Relaxed point defects in Sr3W2O9 (C2/c)

Each is one defect in a periodic cell, named by the atoms that it adds and removes. Nearby atoms may have rearranged, and its site needn't be the most stable one. Unless it was free, the lattice is the bulk crystal's, which may come from another functional.

One interstitial B atom (BO54Sr18W12, net moment 3 μB), relaxed in r2SCAN with the lattice free:
85
Lattice="-9.6799 -0.0333 0.0173 -4.811 8.3967 -0.0148 -6.3704 16.8422 -13.5394" pbc="T T T"
Sr -10.387 18.216 -12.784
Sr -15.209 20.976 -12.732
Sr -20.06 23.802 -12.691
O -8.167 16.882 -12.4
O -12.99 19.69 -12.434
O -17.847 22.487 -12.364
O -12.627 16.936 -12.297
O -15.176 17.978 -12.314
O -17.456 19.732 -12.265
O -10.318 20.778 -12.269
O -12.62 22.537 -12.332
O -15.177 23.529 -12.29
W -8.774 15.427 -11.458
W -13.568 18.25 -11.46
W -18.4 21.036 -11.406
O -14.59 19.822 -10.386
O -6.989 15.736 -10.323
O -9.677 16.922 -10.33
O -11.992 18.566 -10.258
Sr -11.959 21.11 -10.262
O -11.958 12.943 -10.167
O -14.519 14.068 -10.182
Sr -12.033 15.457 -10.161
Sr -16.76 18.251 -10.244
O -9.261 14.208 -9.979
O -14.227 17.009 -10.021
O -9.31 19.759 -9.974
W -10.403 18.228 -9.13
W -10.323 12.611 -8.916
W -15.308 15.478 -8.912
O -11.3 11.334 -8.099
O -8.744 12.305 -8.058
O -6.566 14.206 -8.103
O -11.372 17.008 -8.108
O -10.995 14.063 -7.989
O -13.689 15.327 -8.016
O -15.965 16.893 -7.974
Sr -13.434 12.876 -7.879
Sr -8.822 9.704 -7.59
O -4.089 9.719 -7.622
O -5.818 11.288 -7.613
Sr -8.857 15.462 -7.529
B -4.866 10.591 -6.887
Sr -7.209 12.583 -5.879
Sr -12.056 15.357 -5.934
Sr -11.921 9.717 -5.767
O -7.194 9.986 -5.554
O -14.255 10.885 -5.584
O -12.017 12.755 -5.606
O -14.662 13.86 -5.584
O -12.045 7.132 -5.543
O -9.494 8.198 -5.467
O -9.821 11.082 -5.532
O -9.441 13.784 -5.544
O -5.1 8.132 -5.422
W -10.458 12.569 -4.671
W -10.474 6.892 -4.639
W -5.761 9.601 -4.488
O -11.538 11.151 -3.483
O -6.371 11.351 -3.48
O -11.529 5.598 -3.43
O -6.4 5.646 -3.441
Sr -4.018 6.927 -3.364
O -6.797 8.418 -3.371
O -11.222 8.455 -3.417
Sr -8.941 9.78 -3.362
Sr -13.692 12.499 -3.426
O -9.022 6.692 -3.289
O -13.871 9.546 -3.292
O -9.016 12.37 -3.286
W -2.399 4.152 -2.127
W -7.306 6.913 -2.097
W -12.082 9.752 -2.124
O -5.694 1.601 -1.255
O -5.695 7.166 -1.294
O -8.264 2.612 -1.247
O -2.981 2.664 -1.231
O -10.508 4.354 -1.247
O -7.838 5.421 -1.205
O -3.372 5.429 -1.235
O -8.313 8.15 -1.207
O -12.69 8.28 -1.222
Sr -5.6 4.186 -0.856
Sr -0.761 1.35 -0.809
Sr -10.51 6.916 -0.844

One interstitial Li atom (LiO54Sr18W12, net moment 0.8 μB), relaxed in r2SCAN with the lattice free:
85
Lattice="-9.6783 -0.0042 -0.014 -4.8356 8.3643 0.01 -6.4632 16.702 -13.5151" pbc="T T T"
Sr -10.467 18.097 -12.733
Sr -15.32 20.902 -12.716
Sr -20.129 23.692 -12.714
O -12.744 16.809 -12.361
O -17.544 19.621 -12.396
O -12.685 22.387 -12.37
O -15.295 17.896 -12.314
O -13.114 19.564 -12.273
O -10.429 20.66 -12.279
O -17.934 22.353 -12.287
O -15.25 23.436 -12.277
O -8.244 16.755 -12.238
W -13.71 18.073 -11.456
W -18.511 20.855 -11.455
W -8.811 15.232 -11.438
O -9.478 13.583 -10.282
O -14.378 16.342 -10.309
O -11.963 18.096 -10.288
O -9.447 19.139 -10.338
Sr -12.083 15.242 -10.192
O -7.207 15.311 -10.156
O -16.788 20.896 -10.243
Sr -16.848 18.055 -10.15
Sr -12.038 20.856 -10.108
O -14.505 13.534 -10.008
O -9.747 16.356 -10.028
O -14.492 19.091 -9.978
W -10.419 18.006 -9.106
W -10.44 12.508 -8.901
W -15.256 15.284 -8.889
O -6.155 11.133 -8.147
O -11.036 13.995 -8.08
O -15.867 16.761 -8.055
O -11.428 11.257 -8.005
O -8.867 12.314 -7.989
O -6.542 14.016 -7.969
O -13.686 15.101 -7.995
O -11.41 16.877 -7.973
O -8.904 17.848 -7.998
Sr -8.828 9.77 -7.563
Sr -13.714 12.526 -7.592
Sr -8.807 15.31 -7.604
Li -5.638 9.806 -6.765
Sr -12.119 9.766 -5.929
Sr -7.249 12.587 -5.855
Sr -12.036 15.363 -5.92
O -12.049 7.215 -5.568
O -9.471 8.244 -5.559
O -14.344 11.019 -5.571
O -12.062 12.788 -5.569
O -9.515 13.848 -5.553
O -7.188 10.05 -5.544
O -9.9 11.102 -5.496
O -14.708 13.891 -5.476
O -5.072 8.377 -5.43
W -10.468 7.017 -4.651
W -10.502 12.584 -4.652
W -5.657 9.849 -4.427
O -6.4 5.911 -3.527
O -11.226 8.698 -3.533
Sr -8.847 4.267 -3.378
Sr -4.039 7.019 -3.42
Sr -8.904 9.826 -3.381
O -6.318 11.439 -3.444
O -8.896 12.513 -3.358
O -11.501 5.821 -3.341
O -9.018 6.923 -3.282
O -13.768 9.72 -3.269
O -11.413 11.471 -3.281
O -6.658 8.638 -3.245
W -2.435 4.288 -2.104
W -7.237 7.026 -2.1
W -12.071 9.797 -2.104
O -2.997 2.755 -1.291
O -10.514 4.464 -1.262
O -7.823 5.513 -1.261
O -12.641 8.288 -1.267
O -5.636 1.623 -1.245
O -8.195 2.69 -1.193
O -3.409 5.482 -1.156
O -5.645 7.207 -1.234
O -8.209 8.256 -1.159
Sr -5.642 4.185 -0.881
Sr -10.433 7.005 -0.873
Sr -0.792 1.426 -0.848

One interstitial Ni atom (NiO54Sr18W12), relaxed in r2SCAN with the lattice free:
85
Lattice="-9.6983 -0.0057 -0.007 -4.8441 8.4131 -0.0142 -6.4653 16.8456 -13.518" pbc="T T T"
Sr -10.543 18.248 -12.682
Sr -15.4 20.974 -12.727
Sr -20.293 23.867 -12.671
O -8.291 16.894 -12.362
O -13.167 19.735 -12.405
O -18.054 22.55 -12.351
O -15.352 23.533 -12.365
O -12.807 16.976 -12.319
O -15.339 18.054 -12.327
O -17.66 19.8 -12.261
O -10.506 20.824 -12.252
O -12.804 22.577 -12.261
W -8.982 15.448 -11.46
W -13.744 18.273 -11.473
W -18.622 21.099 -11.417
O -9.995 16.962 -10.45
O -7.087 15.775 -10.264
O -12.071 18.603 -10.298
O -14.725 19.818 -10.302
O -12.069 12.958 -10.204
O -14.681 14.054 -10.167
Sr -12.178 15.481 -10.167
Sr -16.986 18.287 -10.218
Sr -7.332 12.72 -10.137
O -9.444 14.307 -9.965
O -14.312 17.055 -10.043
O -9.45 19.75 -9.985
W -10.571 18.276 -9.02
W -10.565 12.645 -8.894
W -15.438 15.539 -8.89
O -8.905 17.712 -8.274
O -11.547 17.003 -8.157
O -13.795 15.336 -8.077
O -6.432 11.312 -8.038
O -11.503 11.371 -8.049
O -8.975 12.486 -8.026
O -11.21 14.101 -7.976
O -6.664 14.26 -8.015
O -15.964 16.978 -7.944
Sr -13.736 12.828 -7.807
Sr -8.862 9.858 -7.648
Sr -8.963 15.34 -7.524
Ni -4.665 10.197 -6.817
Sr -12.248 15.445 -5.994
Sr -7.233 12.53 -5.909
Sr -11.827 9.779 -5.738
O -14.683 14.011 -5.669
O -9.79 11.175 -5.581
O -12.082 7.207 -5.477
O -5.208 8.145 -5.477
O -9.583 8.315 -5.486
O -12.022 12.851 -5.521
O -9.445 13.863 -5.516
O -7.246 9.956 -5.42
O -14.569 11.268 -5.398
W -10.456 12.634 -4.666
W -10.506 6.952 -4.649
W -5.647 9.712 -4.582
O -8.561 6.746 -3.566
O -13.502 9.533 -3.624
O -11.331 11.168 -3.461
O -8.597 12.344 -3.508
O -11.251 5.631 -3.383
Sr -4.017 6.948 -3.356
Sr -8.863 9.774 -3.38
Sr -13.718 12.58 -3.397
O -10.994 8.333 -3.25
O -6.09 5.463 -3.225
O -6.464 8.494 -3.229
O -6.159 11.127 -3.176
W -12.093 9.771 -2.162
W -2.4 4.092 -2.09
W -7.295 6.948 -2.094
O -8.287 2.61 -1.353
O -3.363 5.422 -1.288
O -8.318 8.172 -1.257
O -12.785 8.332 -1.275
O -5.715 1.606 -1.213
O -3.068 2.693 -1.155
O -10.531 4.381 -1.193
O -7.896 5.465 -1.246
O -5.707 7.123 -1.194
Sr -0.822 1.336 -0.867
Sr -10.608 6.941 -0.878
Sr -5.65 4.217 -0.843

One interstitial C atom (CO54Sr18W12, net moment 2 μB), relaxed in r2SCAN with the lattice free:
85
Lattice="-9.8105 -0.0063 -0.0014 -4.8999 8.4159 0.0084 -6.5319 16.819 -13.3937" pbc="T T T"
W -18.815 21.014 -12.74
Sr -15.441 20.973 -12.677
Sr -20.559 23.949 -12.628
Sr -10.665 18.079 -12.525
O -17.661 19.668 -12.332
O -10.763 20.645 -12.324
O -18.313 22.696 -12.255
O -8.287 16.86 -12.152
O -12.941 22.52 -12.183
O -12.858 16.955 -12.138
O -15.434 17.988 -12.087
O -13.345 19.703 -12.148
O -15.453 23.566 -12.112
W -8.971 15.373 -11.302
W -13.855 18.213 -11.244
C -19.105 20.891 -10.57
O -6.845 15.617 -10.266
O -16.304 21.243 -10.345
Sr -17.119 18.286 -10.16
O -11.913 18.481 -10.21
Sr -12.286 15.259 -10.131
O -9.834 16.864 -10.076
Sr -7.356 12.61 -10.034
O -9.33 19.739 -10.005
O -14.586 13.484 -9.887
O -14.297 16.711 -9.914
O -9.227 14.303 -9.769
O -14.568 19.312 -9.795
W -10.655 18.146 -8.778
W -10.607 12.62 -8.728
W -15.524 15.565 -8.742
O -6.314 11.283 -7.973
O -11.69 11.405 -7.976
O -6.703 14.252 -7.964
O -8.972 12.443 -7.893
O -11.255 14.105 -7.935
O -13.937 15.121 -7.926
O -11.649 16.942 -7.924
O -16.14 16.995 -7.888
O -9.043 18.03 -7.905
Sr -8.983 9.853 -7.498
Sr -9.021 15.415 -7.462
Sr -13.983 12.593 -7.425
Sr -7.375 12.635 -5.941
Sr -12.326 9.863 -5.82
Sr -12.343 15.37 -5.832
O -12.271 7.293 -5.491
O -9.67 8.264 -5.53
O -5.264 8.301 -5.496
O -7.363 10.091 -5.475
O -14.608 11.079 -5.451
O -10.088 11.109 -5.492
O -12.25 12.826 -5.498
O -9.631 13.844 -5.474
O -15.032 13.92 -5.414
W -10.676 7.056 -4.604
W -5.782 9.798 -4.595
W -10.643 12.601 -4.594
O -6.434 5.759 -3.416
O -8.945 6.846 -3.414
Sr -4.167 7.02 -3.381
O -13.832 9.559 -3.449
Sr -13.902 12.629 -3.401
O -11.671 5.751 -3.293
O -11.232 8.471 -3.319
O -6.696 8.615 -3.273
Sr -9.031 9.789 -3.342
O -11.682 11.312 -3.347
O -6.364 11.309 -3.281
O -9.12 12.405 -3.3
W -2.493 4.228 -2.265
W -7.409 6.968 -2.116
W -12.327 9.812 -2.115
O -8.459 2.613 -1.259
O -7.994 5.48 -1.257
O -5.806 7.187 -1.252
O -12.92 8.311 -1.252
O -5.843 1.607 -1.231
O -8.386 8.23 -1.213
Sr -0.909 1.364 -0.952
O -3.016 2.791 -1.012
O -3.471 5.341 -0.98
Sr -5.735 4.163 -0.911
O -10.837 4.503 -0.935
Sr -10.704 7.057 -0.883

One interstitial N atom (NO54Sr18W12, net moment 1 μB), relaxed in r2SCAN with the lattice free:
85
Lattice="9.7056 -0.0635 -0.006 -4.7979 -8.4339 -0.0539 -6.351 -16.9819 -13.5513" pbc="T T T"
Sr -5.433 -24.109 -12.788
Sr -0.65 -21.282 -12.799
Sr -5.57 -18.563 -12.676
O -2.799 -17.015 -12.47
O -8.142 -22.662 -12.401
O -5.507 -15.958 -12.415
O -2.823 -22.514 -12.274
O -5.442 -21.56 -12.345
O -7.824 -19.763 -12.313
O -3.317 -19.797 -12.318
O -0.618 -18.749 -12.319
O 1.525 -17.022 -12.342
W -3.885 -15.813 -11.672
W -3.897 -21.279 -11.433
W 0.945 -18.5 -11.435
O -1.903 -15.58 -10.466
O -4.461 -17.39 -10.438
O -7.006 -18.267 -10.313
O -5.145 -13.937 -10.348
O -4.898 -20.089 -10.159
Sr -2.224 -18.401 -10.231
Sr 2.484 -15.717 -10.173
Sr -2.38 -12.841 -10.163
O -2.246 -20.894 -10.116
O 0.35 -19.867 -10.067
O 0.149 -17.233 -10.097
O 0.44 -14.288 -10.064
N -4.343 -14.929 -9.901
W -5.492 -18.429 -9.007
W -0.723 -15.63 -8.948
W 4.027 -12.65 -8.772
O -6.044 -16.901 -8.186
O -1.748 -16.834 -8.067
O -1.392 -14.152 -8.116
O 0.862 -15.868 -8.017
O 3.112 -14.01 -7.987
O -4.061 -12.986 -8.012
O -1.716 -11.205 -8.027
O 0.864 -10.247 -8.045
O 3.537 -11.185 -7.865
Sr 0.796 -12.811 -7.734
Sr 5.78 -9.963 -7.662
Sr -3.947 -15.539 -7.465
Sr -7.247 -15.5 -5.982
Sr -2.365 -12.741 -5.978
Sr 2.439 -9.965 -5.931
O -2.325 -15.293 -5.564
O 0.221 -14.26 -5.629
O 2.53 -12.522 -5.581
O -2.341 -9.63 -5.598
O -5.029 -14.175 -5.506
O -4.565 -11.441 -5.534
O -0.203 -11.373 -5.539
O 0.24 -8.636 -5.538
O 4.634 -8.587 -5.516
W -5.608 -12.679 -4.678
W -0.787 -9.897 -4.69
W 4.071 -7.108 -4.665
O 3.359 -10.939 -3.602
O -1.521 -8.066 -3.596
O 3.308 -5.273 -3.557
Sr 0.865 -12.715 -3.452
O 0.82 -9.967 -3.395
Sr -4 -9.863 -3.413
Sr 0.849 -7.085 -3.39
O 5.658 -7.135 -3.413
O -1.699 -10.907 -3.296
O 3.169 -8.137 -3.253
O 0.762 -4.331 -3.295
O -1.738 -5.266 -3.231
W 2.484 -9.921 -2.166
W -2.374 -7.044 -2.162
W 2.449 -4.282 -2.113
O 4.074 -9.73 -1.294
O 1.503 -8.668 -1.256
O -2.945 -8.544 -1.338
O -0.787 -6.832 -1.299
O 1.931 -5.782 -1.259
O 4.049 -4.044 -1.27
O 6.727 -2.988 -1.28
O 6.327 -5.874 -1.241
O 1.482 -3.017 -1.193
Sr 4.108 -7.173 -0.897
Sr -0.778 -4.289 -0.882
Sr 4.04 -1.519 -0.884

One interstitial F atom (FO54Sr18W12, net moment 1 μB), relaxed in r2SCAN with the lattice free:
85
Lattice="-9.7945 -0.0092 -0.0323 -4.8891 8.476 -0.0177 -6.5563 16.9596 -13.4146" pbc="T T T"
Sr -10.562 18.393 -12.768
Sr -20.51 23.984 -12.591
Sr -15.473 21.188 -12.531
O -15.534 18.054 -12.322
O -13.306 19.806 -12.251
O -18.231 22.742 -12.336
O -12.874 22.681 -12.27
O -12.799 17.155 -12.173
O -17.763 19.916 -12.175
O -15.483 23.735 -12.177
O -8.468 16.982 -12.089
O -10.486 20.855 -12.058
W -13.963 18.333 -11.443
W -18.661 21.306 -11.368
W -9.003 15.434 -11.286
O -10.89 18.348 -10.395
O -14.629 16.579 -10.319
O -12.099 13.078 -10.237
O -9.539 13.65 -10.244
O -15.114 19.536 -10.199
O -7.205 15.49 -10.148
Sr -12.211 15.624 -10.078
Sr -17.159 18.193 -10.121
Sr -12.166 21.127 -10.102
O -14.711 13.853 -9.995
O -9.7 16.2 -9.723
O -13.136 18.717 -9.746
F -18.888 19.899 -9.735
W -10.601 12.731 -8.869
W -15.469 15.516 -8.895
W -10.572 18.29 -8.642
O -6.253 11.378 -7.963
O -11.657 11.497 -8.009
O -9.048 12.421 -7.964
O -11.135 14.229 -8.008
O -13.878 15.343 -7.988
O -16.078 16.998 -8.036
O -6.617 14.235 -7.924
O -11.686 17.096 -7.918
O -8.936 18.01 -7.937
Sr -13.857 12.802 -7.579
Sr -8.858 15.426 -7.529
Sr -9.072 9.891 -7.437
Sr -12.295 9.894 -5.92
Sr -7.317 12.719 -5.88
Sr -12.218 15.546 -5.908
O -14.51 11.192 -5.565
O -12.184 7.332 -5.507
O -9.588 8.352 -5.505
O -5.154 8.462 -5.458
O -7.301 10.185 -5.497
O -10.087 11.244 -5.476
O -12.19 13.007 -5.52
O -9.597 14.012 -5.529
O -14.928 14.084 -5.47
W -10.601 7.103 -4.624
W -5.716 9.956 -4.614
W -10.61 12.754 -4.648
O -6.433 6.151 -3.555
O -11.334 8.965 -3.586
O -6.401 11.773 -3.545
Sr -8.964 4.29 -3.363
Sr -4.073 7.118 -3.373
O -13.86 9.893 -3.401
Sr -8.966 9.94 -3.383
O -8.939 12.699 -3.418
O -8.999 7.053 -3.349
O -11.528 6.113 -3.205
O -6.608 8.957 -3.202
O -11.489 11.81 -3.204
W -2.433 4.303 -2.111
W -7.307 7.112 -2.115
W -12.218 9.922 -2.145
O -5.735 1.684 -1.272
O -2.983 2.79 -1.291
O -10.65 4.512 -1.256
O -7.875 5.62 -1.288
O -12.757 8.425 -1.313
O -8.322 2.714 -1.24
O -3.479 5.513 -1.216
O -5.735 7.366 -1.24
O -8.324 8.373 -1.248
Sr -10.556 7.065 -0.874
Sr -0.775 1.458 -0.841
Sr -5.709 4.234 -0.838

One interstitial Mg atom (MgO54Sr18W12, net moment 1.7 μB), relaxed in r2SCAN with the lattice free:
85
Lattice="-9.6766 -0.0007 -0.5094 -4.8374 8.4031 0.6019 -7.1629 15.4073 -12.4997" pbc="T T T"
O -16.093 16.405 -11.656
Sr -11.251 16.675 -11.739
Sr -16.12 19.571 -11.721
Sr -20.895 22.306 -11.683
O -13.522 15.419 -11.547
O -18.309 18.213 -11.516
O -9.05 15.38 -11.361
O -13.973 18.174 -11.354
O -18.709 20.937 -11.299
O -11.213 19.218 -11.192
O -16.071 22.086 -11.097
O -13.458 21.065 -11.011
W -9.72 13.813 -10.702
W -14.589 16.612 -10.665
W -9.741 19.375 -10.141
O -10.483 12.076 -9.766
Sr -13.019 13.646 -9.558
O -15.321 14.946 -9.556
O -6.064 12.23 -9.55
O -10.843 14.985 -9.4
O -13.095 16.712 -9.255
O -15.668 17.702 -9.335
O -8.333 13.838 -9.208
Sr -13.026 19.276 -9.116
O -17.942 19.458 -9.145
Sr -8.194 16.447 -9.033
O -10.508 17.856 -9.044
W -11.436 10.766 -8.613
W -16.283 13.463 -8.584
W -11.507 16.344 -8.041
O -12.39 9.473 -7.73
O -9.859 10.372 -7.68
O -14.78 13.014 -7.715
Sr -14.7 10.454 -7.64
O -11.887 12.117 -7.498
O -7.269 9.264 -7.407
O -16.875 14.74 -7.407
O -7.633 12.117 -7.24
O -12.517 15.05 -7.241
Sr -9.851 13.562 -7.06
O -9.955 16.066 -7.136
Sr -14.86 16.19 -7.109
Mg -8.426 10.5 -6.215
Sr -7.002 7.437 -5.37
Sr -11.829 10.544 -5.299
O -11.749 7.984 -5.225
O -9.22 8.883 -5.19
O -14.139 11.526 -5.209
Sr -16.506 13.212 -5.229
O -9.583 11.736 -5.022
O -4.965 8.883 -4.932
O -14.491 14.662 -4.93
O -6.994 10.627 -4.75
O -11.735 13.336 -4.692
O -9.173 14.352 -4.588
W -10.246 7.535 -4.356
W -5.417 10.233 -3.817
W -10.182 13.058 -3.787
Sr -8.659 4.553 -3.397
O -11.208 6.052 -3.384
O -3.757 4.288 -3.175
O -8.519 7.162 -3.222
O -13.424 9.944 -3.192
O -6.01 6.014 -3.03
O -15.698 11.7 -3.003
Sr -3.834 7.353 -2.872
O -10.788 8.769 -2.88
O -11.182 11.546 -2.784
O -6.37 8.923 -2.664
Sr -8.664 10.126 -2.712
W -11.94 4.387 -2.274
W -7.132 7.186 -1.728
W -11.949 10.027 -1.687
O -8.22 2.785 -1.423
O -10.436 4.593 -1.283
O -5.639 1.781 -1.238
O -2.88 2.825 -1.076
O -7.802 5.619 -1.069
O -12.657 8.465 -1.038
O -3.33 5.58 -0.883
O -8.231 8.338 -0.817
Sr -0.733 1.428 -0.709
Sr -5.601 4.324 -0.691
Sr -10.471 7.095 -0.654
O -5.619 7.316 -0.731

One interstitial Cl atom (ClO54Sr18W12, net moment 1 μB), relaxed in r2SCAN with the lattice free:
85
Lattice="9.82 -0.0595 -0.0439 -4.8547 -8.7002 -0.0352 -6.38 -17.5418 -13.5446" pbc="T T T"
Sr -5.555 -24.785 -12.863
Sr -5.807 -19.011 -12.9
Sr -0.659 -22.159 -12.702
O -3.031 -23.315 -12.401
O -7.878 -20.442 -12.433
O -3.598 -20.332 -12.355
O -0.749 -19.494 -12.389
O 1.41 -17.739 -12.365
O -5.54 -16.545 -12.362
O -8.292 -23.424 -12.307
O -5.552 -22.269 -12.339
O -2.832 -17.407 -12.2
W -3.938 -21.908 -11.571
W 0.848 -19.292 -11.607
W -4.013 -16.228 -11.41
O -2.144 -21.8 -10.57
O 0.355 -21.121 -10.551
O -6.724 -19.107 -10.526
O 0.043 -15.591 -10.481
Sr 2.436 -16.306 -10.348
Sr -2.329 -13.29 -10.26
Sr -2.325 -19.127 -10.163
O -5.107 -15.108 -10.173
O -4.503 -17.781 -10.131
O -4.674 -21.362 -9.967
O 0.354 -18.552 -10
O -2.508 -15.879 -9.987
W 4.166 -13.369 -9.122
W -5.714 -18.997 -8.958
W -0.774 -16.057 -8.899
O 2.979 -14.51 -8.294
O 3.657 -11.852 -8.268
O -6.36 -17.533 -8.159
O -1.68 -17.519 -8.181
O -4.084 -13.641 -8.204
O 0.808 -16.514 -8.135
O -1.138 -14.525 -8.059
O -1.868 -11.566 -8.096
O 0.757 -10.646 -8.103
Sr -4.031 -16.261 -8.024
Sr 5.636 -10.38 -7.587
Sr 0.989 -13.072 -7.521
Sr 2.265 -16.264 -6.18
Sr -2.49 -13.296 -6.119
Cl -5.15 -14.817 -5.781
Sr 2.558 -9.929 -5.848
O -2.236 -15.842 -5.691
O 2.536 -12.584 -5.557
O -4.603 -11.929 -5.612
O -2.353 -9.993 -5.605
O 0.243 -8.994 -5.572
O 0.347 -14.785 -5.473
O -0.313 -11.934 -5.52
O 4.811 -8.808 -5.418
W -0.75 -10.317 -4.86
W 4.098 -7.277 -4.572
W -5.821 -12.72 -4.488
O -2.47 -12.223 -3.819
O 1.329 -10.612 -3.769
O -1.9 -7.791 -3.737
O 3.825 -11.321 -3.481
O 2.961 -8.603 -3.461
Sr -3.844 -10.01 -3.394
Sr 0.73 -7.379 -3.354
O 3.388 -5.893 -3.363
O 0.641 -4.806 -3.384
Sr 5.614 -4.41 -3.353
O -1.831 -5.205 -3.237
O -1.126 -10.235 -3.117
O 5.45 -7.526 -3.133
W 2.398 -10.152 -2.255
W -2.505 -7.235 -2.112
W 2.305 -4.463 -2.135
O 4.011 -9.828 -1.396
O 1.265 -9.039 -1.379
O 3.909 -4.056 -1.399
O 6.82 -3.026 -1.409
O -2.916 -8.795 -1.29
O -0.887 -6.986 -1.317
O 1.79 -6.019 -1.319
O 6.33 -5.963 -1.296
O 1.316 -3.202 -1.283
Sr 4.051 -7.302 -1.043
Sr -0.974 -4.442 -0.839
Sr 3.976 -1.528 -0.656
